Relaxed structures from a DFT study of the coincidence interface of RuAl(110) with O-terminated α-quartz SiO2(0001)

They can include metastable forms and reference structures, such as a clean host or a free molecule. Learned potentials proposed many of the starting structures, and made any amorphous part.

A periodic cell (Al66O72Ru66Si30), relaxed in r2SCAN with the first 38 atoms held:
234
Lattice="0 8.4365 0 -14.9137 0 0 -0.5264 -0.4591 24.5204" pbc="T T T"
Al -4.692 1.638 0.5
Al -13.916 1.72 0.518
Al -1.876 5.884 0.461
Ru -9.564 3.85 0.62
Ru -6.07 3.829 0.635
Al -10.772 6.128 0.749
Ru -9.005 8.009 0.678
Ru -3.213 8.039 0.73
Ru -12.377 8.077 0.703
Al -10.614 1.455 0.765
Al -7.826 2.021 0.837
Ru -0.322 3.855 0.832
Al -7.755 5.693 0.761
Al -13.649 5.822 0.802
Ru -6.359 8.149 0.794
Al -1.757 1.693 0.931
Ru -3.265 3.815 0.918
Al -4.858 6.112 0.882
Ru -0.344 7.952 0.923
Ru -12.244 3.704 1.006
Si -7.246 1.393 22.688
Si -12.287 1.455 22.725
Si -4.727 5.61 22.699
Si -9.779 5.691 22.702
Si -2.33 1.571 22.85
Si -14.668 5.873 22.79
O -5.984 1.941 23.538
O -10.988 1.74 23.645
O -3.397 5.967 23.554
O -13.387 0.721 23.678
O -10.83 4.912 23.682
O -13.365 6.014 23.723
O -8.578 6.117 23.714
O -8.152 0.617 23.829
O -5.794 5.016 23.773
O -1.05 1.633 23.856
O -3.49 1.175 23.961
O -0.811 5.394 23.983
Ru -6.248 1.724 2.726
Ru -12.25 1.812 2.678
Ru -3.248 5.917 2.734
Ru -9.266 1.732 2.803
Ru -0.251 1.708 2.817
Ru -3.339 1.762 2.806
Al -7.773 3.846 2.785
Ru -12.221 5.932 2.802
Ru -9.25 5.961 2.761
Ru -6.306 5.969 2.801
Ru -0.344 6.01 2.767
Al -10.744 8.054 2.78
Al -4.765 8.061 2.821
Al -1.748 3.827 2.915
Al -13.817 3.896 2.945
Al -10.644 3.877 2.936
Al -4.846 3.87 2.87
Al -13.657 8.066 2.882
Al -7.783 8.072 2.879
Al -1.865 8.106 2.898
Al -13.698 1.734 4.939
Al -10.764 1.745 4.927
Al -7.741 1.723 4.907
Al -4.821 1.749 4.925
Al -1.796 1.734 4.917
Ru -3.297 3.841 4.939
Ru -6.3 3.862 4.917
Al -10.728 5.945 4.939
Al -13.734 5.96 4.937
Al -7.797 5.971 4.929
Al -4.76 5.951 4.891
Al -1.806 5.961 4.93
Ru -12.213 8.057 4.934
Ru -9.272 8.072 4.931
Ru -6.266 8.057 4.944
Ru -3.313 8.073 4.936
Ru -0.299 8.065 4.928
Ru -12.237 3.848 4.969
Ru -9.227 3.831 4.968
Ru -0.309 3.844 4.998
Ru -3.3 1.746 7.017
Ru -0.297 1.743 7.046
Al -4.799 3.857 7.013
Ru -6.269 5.967 7.019
Ru -3.29 5.969 7.027
Al -13.763 8.056 7.025
Al -10.71 8.066 7.041
Al -7.798 8.072 7.041
Al -1.787 8.077 7.011
Ru -12.247 1.706 7.083
Ru -6.279 1.745 7.051
Ru -9.254 1.759 7.071
Al -10.779 3.842 7.055
Al -13.686 3.851 7.089
Al -7.727 3.854 7.057
Al -1.829 3.851 7.06
Ru -9.259 5.934 7.084
Ru -12.233 5.972 7.089
Ru -0.319 5.955 7.055
Al -4.777 8.078 7.052
Al -10.787 1.729 9.149
Al -1.815 1.767 9.091
Ru -3.358 3.874 9.132
Ru -0.314 3.852 9.135
Al -13.772 5.923 9.147
Al -7.739 5.995 9.11
Al -4.77 5.993 9.095
Ru -6.287 8.094 9.131
Ru -3.222 8.084 9.118
Al -7.755 1.719 9.159
Al -13.737 1.768 9.188
Al -4.753 1.755 9.159
Ru -9.221 3.838 9.213
Ru -6.297 3.846 9.21
Al -10.748 5.941 9.178
Al -1.808 5.97 9.19
Ru -12.285 8.048 9.174
Ru -0.283 8.074 9.206
Ru -12.161 3.83 9.329
Ru -9.34 8.072 9.271
Al -1.86 3.973 11.079
Al -4.717 8.207 11.053
Ru -9.317 1.666 11.234
Al -13.94 3.833 11.248
Ru -9.179 6.037 11.236
Ru -6.23 5.965 11.223
Ru -0.396 1.726 11.294
Ru -6.231 1.797 11.341
Al -4.756 3.845 11.312
Ru -7.839 3.901 11.316
Ru -12.33 5.849 11.3
Ru -13.625 8.04 11.309
Al -1.799 8.019 11.304
Al -7.572 8.104 11.293
Ru -3.149 1.795 11.389
Ru -3.405 6.034 11.391
Ru -0.306 5.966 11.418
Ru -11.04 8.061 11.367
Ru -12.285 1.788 11.476
Ru -10.4 3.883 11.473
Al -7.823 1.885 13.144
Ru -12.228 3.597 13.099
Ru -9.303 7.898 13.092
Al -4.898 6.738 13.235
Al -4.676 1.579 13.337
Al -10.831 5.934 13.258
Al -14.094 1.103 13.404
Al -1.511 2.585 13.352
Al -1.978 5.667 13.357
Al -7.616 5.952 13.382
Al -10.509 1.829 13.605
Al -13.625 6.27 13.556
O -4.676 -0.023 14.284
O -2.284 3.992 14.282
O -7.651 4.58 14.45
O -14.498 8.023 14.429
O -8.936 2.403 14.524
O -13.553 4.626 14.481
O -6.312 6.708 14.506
O -14.952 2.373 14.59
O -11.998 6.65 14.562
O -10.471 0.387 14.705
O -4.565 2.675 14.693
O -1.83 6.652 14.775
Si -3.496 3.624 15.378
Si -5.744 7.918 15.439
Si -14.098 3.482 15.495
Si -8.431 3.655 15.455
Si -0.844 7.682 15.468
Si -11.278 7.724 15.569
O -6.834 0.562 15.93
O -4.206 4.963 15.945
O -1.704 0.534 15.978
O -9.678 4.409 16.176
O -12.962 2.673 16.35
O -12.388 0.091 16.422
O -15.011 4.319 16.535
O -2.755 2.881 16.607
O -7.472 3.029 16.606
O -10.263 6.95 16.574
O -5.006 7.315 16.737
O -15.065 7.006 16.767
Si -2.144 1.517 17.193
Si -7.113 1.575 17.197
Si -12.38 1.464 17.275
Si -9.709 5.605 17.279
Si -4.512 5.86 17.259
Si -14.692 5.61 17.462
O -10.871 1.758 17.787
O -13.127 5.665 17.846
O -8.21 5.835 17.847
O -0.829 1.89 18.039
O -8.343 1.036 18.098
O -5.76 1.689 18.058
O -3.136 6.046 18.075
O -3.237 0.87 18.196
O -5.662 5.226 18.211
O -10.661 5.17 18.509
O -13.295 1.207 18.577
O -0.642 5.438 18.805
Si -9.741 1.323 18.876
Si -4.592 1.149 19.032
Si -7.096 5.418 18.955
Si -12.139 5.428 19.102
Si -14.762 1.392 19.206
Si -2.176 5.552 19.268
O -5.024 -0.239 19.719
O -10.151 -0.037 19.661
O -7.501 4.053 19.728
O -15.315 0.007 19.822
O -2.635 4.097 19.765
O -9.594 2.525 19.945
O -12.638 4.13 19.922
O -7.025 6.592 20.065
O -12.133 6.716 20.077
O -4.374 2.23 20.218
O -14.699 2.505 20.371
O -2.224 6.62 20.48
Si -8.604 3.49 20.786
Si -6.064 7.64 20.823
Si -11.134 7.774 20.793
Si -3.578 3.449 20.891
Si -13.676 3.57 21.023
Si -1.265 7.795 21.019
O -12.003 0.536 21.429
O -6.929 0.402 21.453
O -4.572 4.561 21.476
O -9.385 4.725 21.462
O -14.563 4.767 21.638
O -2.216 0.457 21.708
O -7.957 2.664 22.001
O -10.342 7.037 21.99
O -5.257 6.976 22.036
O -2.655 2.965 22.137
O -15.163 7.251 22.144
O -12.868 2.874 22.22

A periodic cell (Al66O72Ru66Si30), relaxed in r2SCAN with the first 38 atoms held:
234
Lattice="0 8.4365 0 -14.9137 0 0 -0.5264 -0.4591 24.5204" pbc="T T T"
Al -4.692 1.638 0.5
Al -13.916 1.72 0.518
Al -1.876 5.884 0.461
Ru -9.564 3.85 0.62
Ru -6.07 3.829 0.635
Al -10.772 6.128 0.749
Ru -9.005 8.009 0.678
Ru -3.213 8.039 0.73
Ru -12.377 8.077 0.703
Al -10.614 1.455 0.765
Al -7.826 2.021 0.837
Ru -0.322 3.855 0.832
Al -7.755 5.693 0.761
Al -13.649 5.822 0.802
Ru -6.359 8.149 0.794
Al -1.757 1.693 0.931
Ru -3.265 3.815 0.918
Al -4.858 6.112 0.882
Ru -0.344 7.952 0.923
Ru -12.244 3.704 1.006
Si -7.246 1.393 22.688
Si -12.287 1.455 22.725
Si -4.727 5.61 22.699
Si -9.779 5.691 22.702
Si -2.33 1.571 22.85
Si -14.668 5.873 22.79
O -5.984 1.941 23.538
O -10.988 1.74 23.645
O -3.397 5.967 23.554
O -13.387 0.721 23.678
O -10.83 4.912 23.682
O -13.365 6.014 23.723
O -8.578 6.117 23.714
O -8.152 0.617 23.829
O -5.794 5.016 23.773
O -1.05 1.633 23.856
O -3.49 1.175 23.961
O -0.811 5.394 23.983
Ru -6.248 1.719 2.725
Ru -12.247 1.809 2.68
Ru -3.247 5.916 2.732
Ru -9.265 1.73 2.803
Ru -0.248 1.708 2.816
Ru -3.338 1.762 2.804
Al -7.771 3.845 2.786
Ru -12.22 5.932 2.801
Ru -9.251 5.961 2.761
Ru -6.305 5.971 2.8
Ru -0.342 6.008 2.766
Al -10.744 8.053 2.778
Al -4.762 8.059 2.819
Al -1.747 3.826 2.916
Al -13.811 3.895 2.946
Al -10.644 3.875 2.937
Al -4.85 3.87 2.869
Al -13.656 8.065 2.884
Al -7.785 8.07 2.877
Al -1.86 8.106 2.896
Al -13.693 1.731 4.939
Al -10.762 1.746 4.927
Al -7.743 1.725 4.905
Al -4.819 1.744 4.919
Al -1.793 1.734 4.913
Ru -3.301 3.839 4.938
Ru -6.297 3.857 4.925
Al -10.727 5.942 4.936
Al -13.731 5.959 4.933
Al -7.794 5.965 4.923
Al -4.763 5.952 4.89
Al -1.803 5.957 4.924
Ru -12.204 8.056 4.936
Ru -9.273 8.07 4.932
Ru -6.271 8.054 4.935
Ru -3.307 8.07 4.928
Ru -0.297 8.064 4.93
Ru -12.233 3.846 4.975
Ru -9.228 3.83 4.975
Ru -0.303 3.842 4.994
Ru -6.275 1.727 7.041
Ru -3.3 1.75 7.01
Ru -0.294 1.736 7.042
Al -1.817 3.848 7.046
Al -4.81 3.858 7.023
Ru -6.275 5.981 7.019
Ru -3.287 5.961 7.02
Ru -0.317 5.957 7.048
Al -13.752 8.053 7.029
Al -4.761 8.072 7.033
Al -1.791 8.075 7.008
Ru -12.238 1.705 7.084
Ru -9.251 1.739 7.067
Al -13.686 3.846 7.092
Al -10.765 3.839 7.083
Al -7.734 3.849 7.059
Ru -9.257 5.95 7.071
Ru -12.232 5.964 7.078
Al -10.706 8.061 7.066
Al -7.806 8.069 7.052
Al -7.752 1.747 9.142
Al -1.815 1.762 9.087
Ru -3.328 3.875 9.114
Ru -0.318 3.852 9.129
Al -13.774 5.926 9.139
Al -7.769 5.958 9.115
Al -4.766 5.986 9.089
Ru -6.285 8.097 9.099
Ru -3.231 8.087 9.108
Al -10.774 1.72 9.16
Al -13.746 1.76 9.186
Al -4.753 1.763 9.156
Ru -9.262 3.837 9.165
Ru -6.252 3.857 9.179
Al -10.75 5.944 9.158
Al -1.809 5.975 9.183
Ru -12.277 8.051 9.161
Ru -0.288 8.071 9.2
Ru -12.195 3.821 9.352
Ru -9.266 8.069 9.394
Al -4.717 8.211 11.035
Al -1.874 3.968 11.075
Ru -9.301 1.775 11.246
Al -13.969 3.837 11.246
Al -7.69 3.873 11.223
Ru -6.274 6.016 11.226
Ru -0.422 1.733 11.29
Al -4.716 3.855 11.28
Ru -12.346 5.862 11.284
Ru -9.276 5.886 11.25
Ru -13.653 8.024 11.309
Al -1.796 8.025 11.295
Ru -6.273 1.774 11.369
Ru -3.178 1.794 11.386
Ru -3.42 6.045 11.385
Ru -0.333 5.958 11.418
Ru -11.058 8.058 11.37
Ru -12.338 1.763 11.467
Ru -10.452 3.816 11.527
Ru -7.51 8.06 11.507
Ru -9.337 7.979 13.017
Ru -12.259 3.625 13.078
Al -7.831 1.719 13.234
Al -10.868 5.957 13.246
Al -4.88 6.734 13.239
Al -4.668 1.608 13.348
Al -1.523 2.585 13.348
Al -14.135 1.072 13.393
Al -1.997 5.667 13.356
Al -7.646 6.021 13.419
Al -10.559 1.827 13.629
Al -13.654 6.253 13.552
O -4.683 -0.009 14.274
O -2.289 3.991 14.286
O -14.513 8.006 14.441
O -8.957 2.397 14.531
O -13.572 4.622 14.509
O -7.773 4.655 14.472
O -6.26 6.666 14.528
O -14.959 2.362 14.584
O -12.003 6.633 14.57
O -10.494 0.369 14.716
O -4.574 2.687 14.714
O -1.854 6.65 14.777
Si -3.493 3.629 15.391
Si -5.727 7.911 15.44
Si -14.113 3.464 15.506
Si -8.466 3.656 15.462
Si -0.86 7.667 15.478
Si -11.288 7.702 15.586
O -6.836 0.549 15.916
O -1.708 0.524 15.992
O -4.194 4.968 15.964
O -9.714 4.353 16.238
O -12.974 2.642 16.345
O -12.394 0.06 16.452
O -2.748 2.878 16.612
O -7.453 3.026 16.569
O -15.02 4.29 16.56
O -10.259 6.919 16.567
O -4.984 7.331 16.746
O -15.082 6.981 16.77
Si -2.145 1.513 17.203
Si -7.113 1.575 17.179
Si -12.388 1.447 17.285
Si -9.718 5.584 17.299
Si -4.503 5.872 17.272
Si -14.698 5.592 17.472
O -10.88 1.753 17.789
O -8.213 5.82 17.849
O -13.13 5.656 17.851
O -5.765 1.684 18.048
O -0.83 1.885 18.049
O -8.35 1.045 18.078
O -3.129 6.057 18.09
O -3.24 0.872 18.206
O -5.66 5.241 18.217
O -10.665 5.185 18.543
O -13.298 1.202 18.592
O -0.64 5.429 18.822
Si -9.743 1.323 18.871
Si -4.602 1.147 19.031
Si -7.097 5.418 18.959
Si -12.151 5.431 19.116
Si -14.766 1.385 19.217
Si -2.174 5.546 19.28
O -5.033 -0.241 19.715
O -10.152 -0.04 19.656
O -7.495 4.05 19.73
O -15.323 -0.002 19.824
O -2.645 4.089 19.761
O -9.589 2.523 19.941
O -12.648 4.13 19.93
O -7.035 6.592 20.07
O -12.15 6.725 20.085
O -4.391 2.228 20.219
O -14.704 2.496 20.385
O -2.223 6.606 20.499
Si -8.602 3.489 20.786
Si -6.069 7.638 20.823
Si -11.136 7.776 20.791
Si -3.587 3.444 20.89
Si -13.684 3.566 21.031
Si -1.268 7.79 21.026
O -11.998 0.543 21.427
O -6.932 0.402 21.452
O -4.575 4.56 21.477
O -9.384 4.724 21.462
O -14.571 4.765 21.64
O -2.218 0.453 21.711
O -7.958 2.663 22.002
O -10.342 7.036 21.986
O -5.258 6.975 22.034
O -2.659 2.962 22.133
O -15.159 7.255 22.149
O -12.872 2.876 22.228

A periodic cell (Al66O72Ru66Si30), relaxed in r2SCAN with the first 38 atoms held:
234
Lattice="0 8.4365 0 -14.9137 0 0 -0.5264 -0.4591 24.5204" pbc="T T T"
Al -4.692 1.638 0.5
Al -13.916 1.72 0.518
Al -1.876 5.884 0.461
Ru -9.564 3.85 0.62
Ru -6.07 3.829 0.635
Al -10.772 6.128 0.749
Ru -9.005 8.009 0.678
Ru -3.213 8.039 0.73
Ru -12.377 8.077 0.703
Al -10.614 1.455 0.765
Al -7.826 2.021 0.837
Ru -0.322 3.855 0.832
Al -7.755 5.693 0.761
Al -13.649 5.822 0.802
Ru -6.359 8.149 0.794
Al -1.757 1.693 0.931
Ru -3.265 3.815 0.918
Al -4.858 6.112 0.882
Ru -0.344 7.952 0.923
Ru -12.244 3.704 1.006
Si -7.246 1.393 22.688
Si -12.287 1.455 22.725
Si -4.727 5.61 22.699
Si -9.779 5.691 22.702
Si -2.33 1.571 22.85
Si -14.668 5.873 22.79
O -5.984 1.941 23.538
O -10.988 1.74 23.645
O -3.397 5.967 23.554
O -13.387 0.721 23.678
O -10.83 4.912 23.682
O -13.365 6.014 23.723
O -8.578 6.117 23.714
O -8.152 0.617 23.829
O -5.794 5.016 23.773
O -1.05 1.633 23.856
O -3.49 1.175 23.961
O -0.811 5.394 23.983
Ru -6.247 1.719 2.728
Ru -12.248 1.812 2.677
Ru -3.25 5.915 2.735
Ru -9.262 1.729 2.803
Ru -0.253 1.709 2.816
Ru -3.34 1.759 2.807
Al -7.766 3.843 2.79
Ru -12.221 5.93 2.797
Ru -9.248 5.959 2.76
Ru -6.304 5.966 2.803
Ru -0.345 6.007 2.767
Al -10.745 8.053 2.773
Al -4.764 8.057 2.821
Al -1.753 3.826 2.917
Al -13.819 3.894 2.939
Al -10.638 3.874 2.93
Al -4.849 3.868 2.877
Al -13.658 8.067 2.88
Al -7.783 8.068 2.88
Al -1.859 8.104 2.896
Al -13.7 1.731 4.93
Al -10.763 1.743 4.922
Al -7.741 1.716 4.918
Al -4.825 1.742 4.934
Al -1.791 1.731 4.919
Ru -12.235 3.847 4.947
Ru -6.299 3.85 4.939
Al -10.727 5.942 4.926
Al -4.761 5.944 4.899
Al -13.736 5.959 4.923
Al -7.793 5.965 4.931
Al -1.808 5.956 4.929
Ru -12.211 8.057 4.934
Ru -9.284 8.068 4.925
Ru -6.266 8.05 4.935
Ru -3.305 8.069 4.924
Ru -0.294 8.063 4.936
Ru -9.223 3.825 4.969
Ru -3.299 3.833 4.951
Ru -0.309 3.844 4.99
Ru -3.298 1.736 7.027
Ru -0.29 1.744 7.043
Al -10.779 3.837 7.046
Al -4.806 3.847 7.046
Ru -12.238 5.949 7.047
Ru -6.274 5.969 7.041
Ru -3.285 5.962 7.036
Ru -0.311 5.951 7.042
Al -13.735 8.056 7.047
Al -7.822 8.059 7.002
Al -4.751 8.059 7.016
Al -1.788 8.07 7.005
Ru -12.248 1.728 7.055
Ru -6.279 1.703 7.091
Ru -9.26 1.755 7.077
Al -13.69 3.848 7.07
Al -7.727 3.84 7.075
Al -1.818 3.847 7.065
Ru -9.272 5.926 7.073
Al -10.729 8.064 7.064
Al -1.809 1.76 9.089
Ru -0.275 3.846 9.123
Al -7.771 5.935 9.1
Al -4.757 5.937 9.102
Al -13.751 5.957 9.143
Ru -6.265 8.046 9.126
Ru -12.259 8.056 9.147
Ru -0.36 8.071 9.143
Al -13.713 1.738 9.215
Al -10.813 1.697 9.154
Al -7.763 1.733 9.172
Al -4.743 1.781 9.151
Ru -9.256 3.828 9.221
Ru -3.318 3.865 9.158
Al -10.777 5.973 9.159
Al -1.792 5.964 9.181
Ru -3.293 8.068 9.156
Ru -12.162 3.837 9.257
Ru -6.305 3.837 9.285
Ru -9.189 8.058 9.261
Al -1.788 3.981 11.082
Al -13.779 8.061 11.146
Ru -4.873 -0.174 11.161
Ru -9.356 1.679 11.22
Al -13.828 3.821 11.224
Ru -9.244 6.049 11.231
Ru -6.271 5.955 11.177
Al -10.938 8.061 11.24
Ru -0.426 1.737 11.331
Ru -12.329 5.936 11.288
Ru -3.371 6.045 11.341
Al -1.824 8.026 11.29
Ru -3.186 1.804 11.36
Ru -6.222 1.938 11.395
Ru -7.941 3.92 11.361
Al -4.668 3.926 11.365
Ru -0.287 5.962 11.441
Ru -7.46 8.17 11.394
Ru -12.314 1.718 11.517
Ru -10.499 3.879 11.467
Ru -9.247 7.917 13.057
Al -7.879 1.866 13.15
Ru -12.213 3.643 13.16
Al -10.845 5.929 13.245
Al -4.834 6.861 13.177
Al -1.973 5.684 13.343
Al -14.084 1.193 13.43
Al -4.641 1.579 13.359
Al -1.496 2.616 13.369
Al -7.608 5.981 13.395
Al -10.55 1.819 13.581
Al -13.6 6.207 13.556
O -2.277 4.016 14.288
O -4.612 0.026 14.364
O -6.228 6.717 14.436
O -14.477 8.078 14.387
O -8.967 2.421 14.516
O -13.534 4.637 14.547
O -7.697 4.651 14.511
O -14.95 2.414 14.626
O -11.988 6.658 14.559
O -10.461 0.357 14.661
O -4.558 2.712 14.68
O -1.813 6.687 14.747
Si -3.489 3.645 15.383
Si -0.815 7.715 15.427
Si -5.727 7.91 15.439
Si -8.46 3.662 15.465
Si -14.104 3.501 15.551
Si -11.266 7.725 15.566
O -6.847 0.541 15.909
O -1.682 0.556 15.957
O -4.194 4.974 15.965
O -9.71 4.383 16.216
O -12.369 0.107 16.413
O -12.967 2.683 16.389
O -2.748 2.886 16.603
O -7.484 3.009 16.589
O -15.024 4.338 16.578
O -10.254 6.947 16.57
O -15.031 7.031 16.721
O -5.051 7.298 16.764
Si -2.139 1.519 17.182
Si -7.12 1.556 17.178
Si -12.377 1.462 17.292
Si -9.714 5.603 17.291
Si -4.523 5.856 17.28
Si -14.69 5.654 17.466
O -10.872 1.759 17.804
O -8.21 5.824 17.849
O -13.125 5.692 17.855
O -5.765 1.672 18.038
O -0.83 1.888 18.041
O -8.346 1.021 18.091
O -3.152 6.066 18.097
O -3.239 0.862 18.171
O -5.663 5.201 18.228
O -10.663 5.194 18.532
O -13.299 1.181 18.584
O -0.646 5.513 18.808
Si -9.736 1.314 18.881
Si -4.591 1.149 19.014
Si -7.098 5.413 18.962
Si -12.146 5.438 19.114
Si -14.766 1.385 19.208
Si -2.18 5.573 19.278
O -5.016 -0.23 19.724
O -10.152 -0.048 19.662
O -7.502 4.053 19.741
O -15.328 0.004 19.823
O -2.613 4.106 19.766
O -12.648 4.131 19.917
O -9.585 2.514 19.951
O -7.022 6.599 20.059
O -12.146 6.717 20.101
O -4.364 2.245 20.186
O -14.698 2.5 20.371
O -2.239 6.621 20.505
Si -8.606 3.487 20.793
Si -6.06 7.644 20.82
Si -11.135 7.774 20.799
Si -3.57 3.454 20.881
Si -13.68 3.568 21.024
Si -1.269 7.794 21.026
O -6.928 0.406 21.45
O -11.999 0.542 21.428
O -4.564 4.563 21.473
O -9.392 4.723 21.462
O -14.566 4.766 21.637
O -2.219 0.456 21.712
O -7.961 2.667 22.012
O -10.339 7.041 21.995
O -5.261 6.975 22.035
O -2.656 2.961 22.13
O -15.16 7.254 22.146
O -12.869 2.875 22.22

A periodic cell (Al66O72Ru66Si30), relaxed in r2SCAN with the first 38 atoms held:
234
Lattice="0 8.4365 0 -14.9137 0 0 -0.5264 -0.4591 24.5204" pbc="T T T"
Al -4.692 1.638 0.5
Al -13.916 1.72 0.518
Al -1.876 5.884 0.461
Ru -9.564 3.85 0.62
Ru -6.07 3.829 0.635
Al -10.772 6.128 0.749
Ru -9.005 8.009 0.678
Ru -3.213 8.039 0.73
Ru -12.377 8.077 0.703
Al -10.614 1.455 0.765
Al -7.826 2.021 0.837
Ru -0.322 3.855 0.832
Al -7.755 5.693 0.761
Al -13.649 5.822 0.802
Ru -6.359 8.149 0.794
Al -1.757 1.693 0.931
Ru -3.265 3.815 0.918
Al -4.858 6.112 0.882
Ru -0.344 7.952 0.923
Ru -12.244 3.704 1.006
Si -7.246 1.393 22.688
Si -12.287 1.455 22.725
Si -4.727 5.61 22.699
Si -9.779 5.691 22.702
Si -2.33 1.571 22.85
Si -14.668 5.873 22.79
O -5.984 1.941 23.538
O -10.988 1.74 23.645
O -3.397 5.967 23.554
O -13.387 0.721 23.678
O -10.83 4.912 23.682
O -13.365 6.014 23.723
O -8.578 6.117 23.714
O -8.152 0.617 23.829
O -5.794 5.016 23.773
O -1.05 1.633 23.856
O -3.49 1.175 23.961
O -0.811 5.394 23.983
Ru -6.246 1.716 2.727
Ru -12.246 1.806 2.679
Ru -3.249 5.913 2.733
Ru -9.263 1.727 2.803
Ru -0.25 1.707 2.814
Ru -3.339 1.757 2.805
Al -7.767 3.842 2.792
Ru -12.218 5.93 2.799
Ru -9.249 5.958 2.761
Ru -6.303 5.966 2.801
Ru -0.343 6.004 2.764
Al -10.744 8.051 2.771
Al -4.763 8.055 2.82
Al -1.75 3.823 2.916
Al -13.812 3.891 2.942
Al -10.64 3.872 2.932
Al -4.848 3.866 2.872
Al -13.657 8.064 2.883
Al -7.783 8.066 2.877
Al -1.859 8.103 2.894
Al -13.695 1.727 4.933
Al -10.763 1.744 4.924
Al -7.739 1.72 4.914
Al -4.821 1.738 4.93
Al -1.792 1.731 4.914
Ru -6.293 3.848 4.934
Ru -3.299 3.832 4.944
Al -10.727 5.938 4.931
Al -4.763 5.944 4.897
Al -13.732 5.959 4.924
Al -7.788 5.959 4.925
Al -1.806 5.951 4.922
Ru -6.27 8.049 4.931
Ru -12.202 8.054 4.932
Ru -9.28 8.067 4.926
Ru -3.304 8.066 4.922
Ru -0.298 8.061 4.932
Ru -12.231 3.845 4.961
Ru -9.228 3.826 4.975
Ru -0.303 3.84 4.989
Ru -3.296 1.732 7.026
Ru -0.294 1.743 7.034
Al -4.801 3.847 7.038
Ru -0.313 5.944 7.032
Ru -6.273 5.975 7.036
Ru -3.282 5.96 7.03
Al -13.746 8.052 7.027
Al -7.821 8.06 7.02
Al -4.75 8.057 7.016
Al -1.79 8.067 7.006
Ru -12.241 1.716 7.069
Ru -9.258 1.732 7.07
Ru -6.272 1.697 7.072
Al -13.68 3.843 7.077
Al -10.764 3.838 7.073
Al -7.728 3.837 7.06
Al -1.817 3.842 7.05
Ru -12.235 5.954 7.058
Ru -9.259 5.95 7.066
Al -10.725 8.059 7.079
Al -1.806 1.75 9.094
Al -7.754 1.751 9.146
Ru -0.284 3.848 9.114
Ru -3.293 3.861 9.14
Al -7.766 5.93 9.108
Al -4.751 5.934 9.103
Al -13.769 5.955 9.133
Al -10.744 5.955 9.149
Ru -12.259 8.056 9.142
Ru -6.268 8.051 9.112
Ru -0.351 8.067 9.135
Al -13.733 1.738 9.192
Al -10.781 1.722 9.173
Al -4.744 1.772 9.162
Ru -9.265 3.841 9.15
Ru -6.25 3.832 9.203
Al -1.796 5.969 9.176
Ru -3.297 8.067 9.158
Ru -12.192 3.837 9.317
Ru -9.235 8.077 9.384
Al -1.794 3.974 11.079
Ru -4.888 -0.186 11.173
Ru -9.243 1.809 11.243
Al -13.897 3.832 11.229
Al -7.762 3.91 11.231
Ru -9.215 5.916 11.233
Ru -12.315 5.96 11.25
Ru -6.25 5.958 11.205
Al -13.808 8.036 11.154
Ru -0.417 1.729 11.333
Al -4.646 3.908 11.318
Ru -3.361 6.04 11.344
Al -1.84 8.033 11.286
Ru -3.199 1.796 11.36
Ru -6.256 1.928 11.428
Ru -10.964 8.076 11.377
Ru -7.468 8.134 11.405
Ru -12.32 1.636 11.492
Ru -10.518 3.831 11.489
Ru -0.298 5.966 11.459
Ru -9.287 7.971 13.05
Ru -12.215 3.602 13.077
Al -7.825 1.713 13.244
Al -10.832 5.972 13.214
Al -4.818 6.866 13.199
Al -14.144 1.209 13.447
Al -4.644 1.593 13.373
Al -1.537 2.624 13.365
Al -1.965 5.7 13.366
Al -7.611 6.031 13.383
Al -13.587 6.052 13.495
Al -10.518 1.829 13.628
O -2.295 4.036 14.295
O -14.534 -0.247 14.437
O -4.601 0.032 14.375
O -8.925 2.422 14.532
O -7.757 4.715 14.504
O -12.008 6.661 14.516
O -6.239 6.744 14.45
O -14.988 2.451 14.621
O -13.447 4.569 14.57
O -10.453 0.368 14.713
O -4.554 2.712 14.707
O -1.841 6.727 14.755
Si -3.498 3.669 15.399
Si -0.849 7.763 15.441
Si -5.724 7.931 15.448
Si -8.446 3.685 15.466
Si -14.115 3.488 15.567
Si -11.288 7.704 15.557
O -6.843 0.576 15.897
O -1.74 0.589 15.978
O -4.216 5.002 15.961
O -9.713 4.343 16.243
O -12.382 0.068 16.429
O -13.018 2.634 16.412
O -10.275 6.904 16.543
O -2.76 2.937 16.638
O -7.437 3.049 16.574
O -15.027 4.376 16.553
O -15.076 7.064 16.739
O -5.066 7.321 16.782
Si -7.122 1.588 17.173
Si -2.16 1.557 17.204
Si -12.406 1.423 17.307
Si -9.734 5.581 17.295
Si -4.541 5.872 17.286
Si -14.712 5.683 17.462
O -10.906 1.75 17.816
O -13.148 5.725 17.86
O -8.236 5.826 17.862
O -8.37 1.059 18.059
O -5.784 1.677 18.057
O -0.837 1.91 18.051
O -3.172 6.072 18.107
O -3.253 0.898 18.198
O -5.683 5.211 18.225
O -10.691 5.184 18.532
O -13.321 1.141 18.603
O -0.665 5.504 18.803
Si -9.752 1.317 18.876
Si -4.61 1.155 19.034
Si -7.116 5.414 18.965
Si -12.171 5.442 19.114
Si -14.787 1.374 19.218
Si -2.197 5.563 19.28
O -5.027 -0.236 19.725
O -10.151 -0.053 19.654
O -7.513 4.047 19.736
O -0.458 -0.005 19.814
O -2.634 4.092 19.755
O -12.684 4.129 19.9
O -9.596 2.509 19.955
O -7.035 6.594 20.069
O -12.149 6.711 20.114
O -4.396 2.24 20.217
O -14.708 2.476 20.393
O -2.253 6.598 20.521
Si -8.614 3.483 20.794
Si -6.069 7.64 20.824
Si -11.133 7.772 20.798
Si -3.579 3.449 20.885
Si -13.692 3.559 21.025
Si -1.288 7.781 21.031
O -6.934 0.405 21.45
O -11.993 0.541 21.43
O -4.566 4.565 21.475
O -9.397 4.72 21.463
O -14.574 4.758 21.644
O -2.232 0.444 21.723
O -7.963 2.665 22.011
O -10.331 7.043 21.993
O -5.266 6.975 22.04
O -2.654 2.96 22.127
O -15.16 7.251 22.14
O -12.862 2.876 22.215
